Relaxed crystal structures

Hf2GeO2 (R-3m), relaxed in r2SCAN:
{"group": "R-3m", "cell": {"a": 3.64, "c": 38.048}, "sites": [["Hf", "3a", 0, 0, 0], ["Hf", "3b", 0, 0, 0.5], ["Hf", "6c", 0, 0, 0.0913], ["Ge", "6c", 0, 0, 0.2889], ["O", "6c", 0, 0, 0.1485], ["O", "6c", 0, 0, 0.4422]]}

Hf2GeO2 (P63/mmc), relaxed in r2SCAN:
{"group": "P6_3/mmc", "cell": {"a": 3.613, "c": 12.882}, "sites": [["Hf", "4f", "1/3", "2/3", 0.112], ["O", "4f", "1/3", "2/3", 0.9394], ["Ge", "2b", 0, 0, 0.25]]}

Hf2GeO2 (I4/mmm), relaxed in r2SCAN:
{"group": "I4/mmm", "cell": {"a": 3.54, "c": 11.398}, "sites": [["Hf", "4e", 0, 0, 0.3553], ["O", "4d", 0, 0.5, 0.25], ["Ge", "2a", 0, 0, 0]]}

Hf2GeO2 (P-1), relaxed in r2SCAN:
{"group": "P-1", "cell": {"a": 41.022, "b": 5.276, "c": 5.307, "alpha": 89.62, "beta": 88.6, "gamma": 90.38}, "sites": [["O", "2i", 0.0088, 0.3383, 0.3288], ["O", "2i", 0.0088, 0.1628, 0.8287], ["Hf", "2i", 0.0337, 0.0462, 0.1604], ["Hf", "2i", 0.0338, 0.4589, 0.66], ["O", "2i", 0.0545, 0.7622, 0.3983], ["O", "2i", 0.0545, 0.744, 0.8985], ["O", "2i", 0.0674, 0.2446, 0.4244], ["O", "2i", 0.0674, 0.2636, 0.9243], ["Hf", "2i", 0.0881, 0.9608, 0.6627], ["Hf", "2i", 0.0881, 0.5485, 0.1629], ["O", "2i", 0.1129, 0.6676, 0.4949], ["O", "2i", 0.113, 0.846, 0.9953], ["O", "2i", 0.1307, 0.3458, 0.1518], ["O", "2i", 0.1307, 0.1701, 0.6516], ["Hf", "2i", 0.1556, 0.0543, 0.9825], ["Hf", "2i", 0.1556, 0.4656, 0.4831], ["O", "2i", 0.1756, 0.767, 0.2202], ["O", "2i", 0.1749, 0.7544, 0.7192], ["O", "2i", 0.1896, 0.2458, 0.2478], ["O", "2i", 0.1895, 0.277, 0.7481], ["Hf", "2i", 0.2082, 0.9604, 0.4903], ["Hf", "2i", 0.2106, 0.5572, 0.9953], ["O", "2i", 0.2313, 0.6498, 0.3426], ["O", "2i", 0.2306, 0.8782, 0.8285], ["Hf", "2i", 0.2799, -0.0326, 0.8218], ["Hf", "2i", 0.2791, 0.4909, 0.3243], ["Ge", "2i", 0.2782, 0.4596, 0.8342], ["Ge", "2i", 0.2906, -0.0106, 0.3165], ["Ge", "2i", 0.336, 0.7375, 0.0252], ["Ge", "2i", 0.3352, 0.2529, 0.5424], ["Hf", "2i", 0.3494, 0.2421, 0.0353], ["Hf", "2i", 0.3517, 0.7479, 0.5243], ["Hf", "2i", 0.4029, 0.7464, 0.0202], ["Hf", "2i", 0.4024, 0.2446, 0.5157], ["Ge", "2i", 0.4158, 0.2475, 0.0133], ["Ge", "2i", 0.4171, 0.7455, 0.517], ["Ge", "2i", 0.4603, -0.0015, 0.7597], ["Ge", "2i", 0.46, 0.4962, 0.258], ["Hf", "2i", 0.4741, 0.4988, 0.7559], ["Hf", "2i", 0.4738, -0.0025, 0.2569]]}

Hf2GeO2 (P21/m), relaxed in r2SCAN:
{"group": "P2_1/m", "cell": {"a": 49.35, "b": 3.614, "c": 6.758, "beta": 91.96}, "sites": [["Hf", "2e", 0.0024, 0.25, 0.2709], ["Hf", "2e", 0.0596, 0.25, 0.625], ["Hf", "2e", 0.0547, 0.75, 0.0832], ["Hf", "2e", 0.1167, 0.25, 0.9787], ["Hf", "2e", 0.1118, 0.75, 0.4371], ["Hf", "2e", 0.1734, 0.25, 0.3336], ["Hf", "2e", 0.1692, 0.75, 0.7945], ["Hf", "2e", 0.2302, 0.25, 0.7124], ["Hf", "2e", 0.2267, 0.75, 0.1642], ["Hf", "2e", 0.2971, 0.25, 0.6949], ["Hf", "2e", 0.2972, 0.75, 0.2032], ["Hf", "2e", 0.3647, 0.25, 0.7167], ["Hf", "2e", 0.3648, 0.75, 0.2144], ["Hf", "2e", 0.4323, 0.25, 0.7327], ["Hf", "2e", 0.4324, 0.75, 0.2331], ["Hf", "2e", 0.5, 0.25, 0.7499], ["Ge", "2e", 0.2656, 0.25, 0.0195], ["Ge", "2e", 0.2621, 0.75, 0.5158], ["Ge", "2e", 0.3312, 0.25, 0.3827], ["Ge", "2e", 0.3308, 0.75, 0.8815], ["Ge", "2e", 0.3986, 0.25, 0.0502], ["Ge", "2e", 0.3985, 0.75, 0.55], ["Ge", "2e", 0.4662, 0.25, 0.4159], ["Ge", "2e", 0.4662, 0.75, 0.916], ["O", "2e", 0.0182, 0.25, 0.5516], ["O", "2e", 0.046, 0.25, 0.2155], ["O", "2e", 0.0111, 0.75, 0.1385], ["O", "2e", 0.039, 0.75, 0.8022], ["O", "2e", 0.0753, 0.25, 0.9057], ["O", "2e", 0.1032, 0.25, 0.5713], ["O", "2e", 0.0683, 0.75, 0.4926], ["O", "2e", 0.096, 0.75, 0.156], ["O", "2e", 0.1319, 0.25, 0.2603], ["O", "2e", 0.1604, 0.25, 0.9238], ["O", "2e", 0.1258, 0.75, 0.8482], ["O", "2e", 0.1532, 0.75, 0.5133], ["O", "2e", 0.1894, 0.25, 0.6179], ["O", "2e", 0.2152, 0.25, 0.2742], ["O", "2e", 0.1812, 0.75, 0.1935], ["O", "2e", 0.2129, 0.75, 0.8604]]}

Hf2GeO2 (P-1), relaxed in r2SCAN:
{"group": "P-1", "cell": {"a": 7.372, "b": 7.46, "c": 24.771, "alpha": 93.04, "beta": 87.85, "gamma": 116.22}, "sites": [["Hf", "2i", 0.7673, 0.7984, 0.0031], ["Hf", "2i", 0.2062, 0.7303, 0.0073], ["Hf", "2i", 0.3911, 0.1535, 0.1173], ["Hf", "2i", 0.43, 0.6304, 0.1086], ["Hf", "2i", 0.8644, 0.5541, 0.1104], ["Hf", "2i", 0.8339, 0.0871, 0.1191], ["Hf", "2i", 0.0423, 0.5107, 0.2295], ["Hf", "2i", 0.0399, 0.9725, 0.2234], ["Hf", "2i", 0.5093, 0.942, 0.2273], ["Hf", "2i", 0.4774, 0.4396, 0.2336], ["Hf", "2i", 0.0065, 0.485, 0.3662], ["Hf", "2i", 0.5038, 0.4712, 0.3658], ["Hf", "2i", 0.004, 0.9809, 0.3655], ["Hf", "2i", 0.5176, 0.9827, 0.3639], ["Hf", "1b", 0, 0, 0.5], ["Hf", "1f", 0.5, 0, 0.5], ["Hf", "1g", 0, 0.5, 0.5], ["Hf", "1h", 0.5, 0.5, 0.5], ["Ge", "2i", 0.1645, 0.2973, 0.3001], ["Ge", "2i", 0.6931, 0.3034, 0.2954], ["Ge", "2i", 0.187, 0.8109, 0.303], ["Ge", "2i", 0.6844, 0.7817, 0.299], ["Ge", "2i", 0.3343, 0.1585, 0.4321], ["Ge", "2i", 0.835, 0.1641, 0.4333], ["Ge", "2i", 0.3355, 0.6622, 0.4324], ["Ge", "2i", 0.8324, 0.6624, 0.4337], ["O", "2i", 0.4793, 0.7424, 0.029], ["O", "2i", 0.3521, 0.3635, 0.067], ["O", "2i", 0.1561, 0.6182, 0.0873], ["O", "2i", 0.2763, 0.9962, 0.0469], ["O", "2i", 0.884, 0.589, 0.0214], ["O", "2i", 0.701, 0.2603, 0.0751], ["O", "2i", 0.7497, 0.7667, 0.0931], ["O", "2i", 0.9304, 0.0962, 0.0371], ["O", "2i", 0.1042, 0.0941, 0.142], ["O", "2i", 0.9794, 0.7077, 0.1839], ["O", "2i", 0.7858, 0.9871, 0.198], ["O", "2i", 0.9127, 0.3529, 0.1593], ["O", "2i", 0.5102, 0.9451, 0.1341], ["O", "2i", 0.3472, 0.6212, 0.1967], ["O", "2i", 0.3674, 0.1189, 0.2057], ["O", "2i", 0.5639, 0.4504, 0.1507]]}

Hf2GeO2 (Cmcm), relaxed in r2SCAN:
{"group": "Cmcm", "cell": {"a": 3.645, "b": 166.023, "c": 3.692}, "sites": [["Ge", "4c", 0, 0.0053, 0.75], ["Hf", "4c", 0.5, 0.0091, 0.25], ["Hf", "4c", 0, 0.0217, 0.75], ["Ge", "4c", 0.5, 0.0255, 0.25], ["Ge", "4c", 0.5, 0.0361, 0.75], ["Hf", "4c", 0, 0.0399, 0.25], ["Hf", "4c", 0.5, 0.0525, 0.75], ["Ge", "4c", 0, 0.0563, 0.25], ["Ge", "4c", 0, 0.0669, 0.75], ["Hf", "4c", 0.5, 0.0707, 0.25], ["Hf", "4c", 0, 0.0833, 0.75], ["Ge", "4c", 0.5, 0.0871, 0.25], ["Ge", "4c", 0.5, 0.0985, 0.75], ["Hf", "4c", 0, 0.1011, 0.25], ["Hf", "4c", 0.5, 0.1155, 0.75], ["Ge", "4c", 0, 0.1176, 0.25], ["Hf", "4c", 0, 0.1334, 0.75], ["Hf", "4c", 0.5, 0.1489, 0.25], ["Hf", "4c", 0, 0.1646, 0.75], ["Hf", "4c", 0.5, 0.1801, 0.25], ["Hf", "4c", 0, 0.1957, 0.75], ["Hf", "4c", 0.5, 0.2112, 0.25], ["Hf", "4c", 0, 0.2268, 0.75], ["Hf", "4c", 0.5, 0.2422, 0.25], ["O", "4c", 0.5, 0.1282, 0.75], ["O", "4c", 0.5, 0.1433, 0.75], ["O", "4c", 0.5, 0.1587, 0.75], ["O", "4c", 0.5, 0.1742, 0.75], ["O", "4c", 0.5, 0.1897, 0.75], ["O", "4c", 0.5, 0.2052, 0.75], ["O", "4c", 0.5, 0.2207, 0.75], ["O", "4c", 0.5, 0.2363, 0.75], ["O", "4c", 0, 0.1388, 0.25], ["O", "4c", 0, 0.1548, 0.25], ["O", "4c", 0, 0.1705, 0.25], ["O", "4c", 0, 0.1861, 0.25], ["O", "4c", 0, 0.2016, 0.25], ["O", "4c", 0, 0.2172, 0.25], ["O", "4c", 0, 0.2327, 0.25], ["O", "4c", 0, 0.2482, 0.25]]}

Hf2GeO2 (C2/m), relaxed in r2SCAN:
{"group": "C2/m", "cell": {"a": 166.247, "b": 3.602, "c": 3.839, "beta": 91.44}, "sites": [["Ge", "4i", 0.0053, 0, 0.7558], ["Hf", "4i", 0.0089, 0.5, 0.2598], ["Hf", "4i", 0.0216, 0, 0.7737], ["Ge", "4i", 0.0252, 0.5, 0.2776], ["Ge", "4i", 0.0358, 0.5, 0.7893], ["Hf", "4i", 0.0394, 0, 0.2932], ["Hf", "4i", 0.0521, 0.5, 0.8071], ["Ge", "4i", 0.0557, 0, 0.311], ["Ge", "4i", 0.0664, 0, 0.8227], ["Hf", "4i", 0.0699, 0.5, 0.3265], ["Hf", "4i", 0.0827, 0, 0.8404], ["Ge", "4i", 0.0863, 0.5, 0.3444], ["Ge", "4i", 0.0977, 0.5, 0.8572], ["Hf", "4i", 0.1001, 0, 0.3598], ["Hf", "4i", 0.1147, 0.5, 0.8742], ["Ge", "4i", 0.1166, 0, 0.3764], ["Hf", "4i", 0.1327, 0, 0.8818], ["Hf", "4i", 0.1474, 0.5, 0.3997], ["Hf", "4i", 0.1643, 0, 0.5572], ["Hf", "4i", 0.1788, 0.5, 0.0753], ["Hf", "4i", 0.1957, 0, 0.2308], ["Hf", "4i", 0.2102, 0.5, 0.7489], ["Hf", "4i", 0.227, 0, -0.0957], ["Hf", "4i", 0.2416, 0.5, 0.4223], ["O", "4i", 0.1273, 0.5, 0.8869], ["O", "4i", 0.1425, 0.5, 0.8844], ["O", "4i", 0.1587, 0.5, 0.6673], ["O", "4i", 0.1738, 0.5, 0.5597], ["O", "4i", 0.19, 0.5, 0.3435], ["O", "4i", 0.2051, 0.5, 0.2334], ["O", "4i", 0.2214, 0.5, 0.0173], ["O", "4i", 0.2365, 0.5, -0.0932], ["O", "4i", 0.1376, 0, 0.3879], ["O", "4i", 0.153, 0, 0.2927], ["O", "4i", 0.1693, 0, 0.0723], ["O", "4i", 0.1844, 0, -0.0371], ["O", "4i", 0.2007, 0, 0.7463], ["O", "4i", 0.2158, 0, 0.6359], ["O", "4i", 0.2321, 0, 0.4198], ["O", "4i", 0.2472, 0, 0.3093]]}

Hf2GeO2 (Imma), no spin, relaxed in r2SCAN:
{"group": "Imma", "cell": {"a": 3.894, "b": 3.912, "c": 167.042}, "sites": [["Ge", "4e", 0, 0.75, 0.0055], ["Hf", "4e", 0.5, 0.25, 0.008], ["Hf", "4e", 0, 0.75, 0.0215], ["Ge", "4e", 0.5, 0.25, 0.024], ["Ge", "4e", 0.5, 0.75, 0.0351], ["Hf", "4e", 0, 0.25, 0.0375], ["Hf", "4e", 0.5, 0.75, 0.0511], ["Ge", "4e", 0, 0.25, 0.0535], ["Ge", "4e", 0, 0.75, 0.0647], ["Hf", "4e", 0.5, 0.25, 0.067], ["Hf", "4e", 0, 0.75, 0.0807], ["Ge", "4e", 0.5, 0.25, 0.083], ["Ge", "4e", 0.5, 0.75, 0.0949], ["Hf", "4e", 0, 0.25, 0.0965], ["Hf", "4e", 0.5, 0.75, 0.1116], ["Ge", "4e", 0, 0.25, 0.1127], ["Hf", "4e", 0, 0.75, 0.128], ["Hf", "4e", 0, 0.25, 0.1443], ["Hf", "4e", 0.5, 0.25, 0.1607], ["Hf", "4e", 0.5, 0.75, 0.1769], ["Hf", "4e", 0, 0.75, 0.1932], ["Hf", "4e", 0, 0.25, 0.2094], ["Hf", "4e", 0.5, 0.25, 0.2257], ["Hf", "4e", 0.5, 0.75, 0.2419], ["O", "4e", 0.5, 0.75, 0.1243], ["O", "4e", 0, 0.25, 0.1317], ["O", "4e", 0, 0.75, 0.1408], ["O", "4e", 0.5, 0.25, 0.1477], ["O", "4e", 0, 0.25, 0.1573], ["O", "4e", 0.5, 0.75, 0.164], ["O", "4e", 0.5, 0.25, 0.1735], ["O", "4e", 0, 0.75, 0.1802], ["O", "4e", 0.5, 0.75, 0.1898], ["O", "4e", 0, 0.25, 0.1965], ["O", "4e", 0, 0.75, 0.206], ["O", "4e", 0.5, 0.25, 0.2127], ["O", "4e", 0, 0.25, 0.2223], ["O", "4e", 0.5, 0.75, 0.229], ["O", "4e", 0.5, 0.25, 0.2385], ["O", "4e", 0, 0.75, 0.2452]]}

Hf2GeO2 (P-1), relaxed in r2SCAN:
{"group": "P-1", "cell": {"a": 84.228, "b": 3.786, "c": 3.804, "alpha": 89.57, "beta": 88.03, "gamma": 87.6}, "sites": [["Ge", "2i", 0.0107, 0.9901, 0.7419], ["Hf", "2i", 0.017, 0.4843, 0.2371], ["Hf", "2i", 0.0427, 0.9606, 0.7176], ["Ge", "2i", 0.049, 0.4548, 0.2128], ["Ge", "2i", 0.0705, 0.4349, 0.6965], ["Hf", "2i", 0.0768, 0.9291, 0.1917], ["Hf", "2i", 0.1024, 0.4054, 0.6723], ["Ge", "2i", 0.1088, 0.8996, 0.1675], ["Ge", "2i", 0.1303, 0.8796, 0.6511], ["Hf", "2i", 0.1364, 0.374, 0.1465], ["Hf", "2i", 0.1623, 0.8499, 0.6268], ["Ge", "2i", 0.1686, 0.3441, 0.1221], ["Ge", "2i", 0.1915, 0.3231, 0.6048], ["Hf", "2i", 0.1956, 0.8193, 0.1017], ["Hf", "2i", 0.2249, 0.2907, 0.5794], ["Ge", "2i", 0.228, 0.7882, 0.0772], ["O", "2i", 0.2499, 0.2689, 0.5606], ["Hf", "2i", 0.2585, 0.7673, 0.553], ["O", "2i", 0.2674, 0.6914, 0.0464], ["O", "2i", 0.2818, -0.0276, 0.5309], ["Hf", "2i", 0.2907, 0.9006, 0.031], ["O", "2i", 0.2996, 0.3992, -0.0406], ["O", "2i", 0.314, 0.8786, 0.2536], ["Hf", "2i", 0.3229, 0.3773, 0.1816], ["O", "2i", 0.3318, 0.3051, 0.6818], ["O", "2i", 0.3462, 0.5927, 0.1637], ["Hf", "2i", 0.3551, 0.5206, 0.6639], ["O", "2i", 0.364, 0.0193, 0.592], ["O", "2i", 0.3784, 0.4987, 0.8845], ["Hf", "2i", 0.3873, -0.0026, 0.8125], ["O", "2i", 0.3962, 0.9254, 0.3127], ["O", "2i", 0.4106, 0.2132, 0.7946], ["Hf", "2i", 0.4195, 0.1411, 0.2949], ["O", "2i", 0.4284, 0.6398, 0.2229], ["O", "2i", 0.4428, 0.1193, 0.5153], ["Hf", "2i", 0.4517, 0.6179, 0.4433], ["O", "2i", 0.4606, 0.5459, 0.9436], ["O", "2i", 0.475, 0.8336, 0.4255], ["Hf", "2i", 0.4839, 0.7616, 0.9258], ["O", "2i", 0.4928, 0.2603, 0.8538]]}

Hf2GeO2 (P-1), relaxed in r2SCAN:
{"group": "P-1", "cell": {"a": 3.823, "b": 3.84, "c": 43.538, "alpha": 87.83, "beta": 88.26, "gamma": 89.87}, "sites": [["Hf", "2i", 0.0384, 0.0656, 0.0937], ["Hf", "2i", 0.1289, 0.4668, 0.8441], ["Hf", "2i", 0.1961, 0.6825, 0.6563], ["Hf", "2i", 0.2392, 0.7365, 0.5313], ["Hf", "2i", 0.2821, 0.79, 0.407], ["Hf", "2i", 0.3253, 0.8421, 0.2821], ["Hf", "2i", 0.3471, 0.3758, 0.2185], ["Hf", "2i", 0.4404, 0.7666, 0.9688], ["Ge", "2i", 0.1737, 0.6563, 0.7209], ["Ge", "2i", 0.2176, 0.7096, 0.5938], ["Ge", "2i", 0.2607, 0.7633, 0.4691], ["Ge", "2i", 0.3035, 0.8169, 0.3449], ["O", "2i", 0.0596, 0.2816, 0.0472], ["O", "2i", 0.088, 0.5533, 0.1096], ["O", "2i", 0.1473, 0.6788, 0.7979], ["O", "2i", 0.1776, 0.9544, 0.86], ["O", "2i", 0.3419, 0.8636, 0.2339], ["O", "2i", 0.3811, 0.2546, 0.9847], ["O", "2i", 0.3602, 0.5826, 0.1721], ["O", "2i", 0.4503, -0.0169, 0.9224]]}
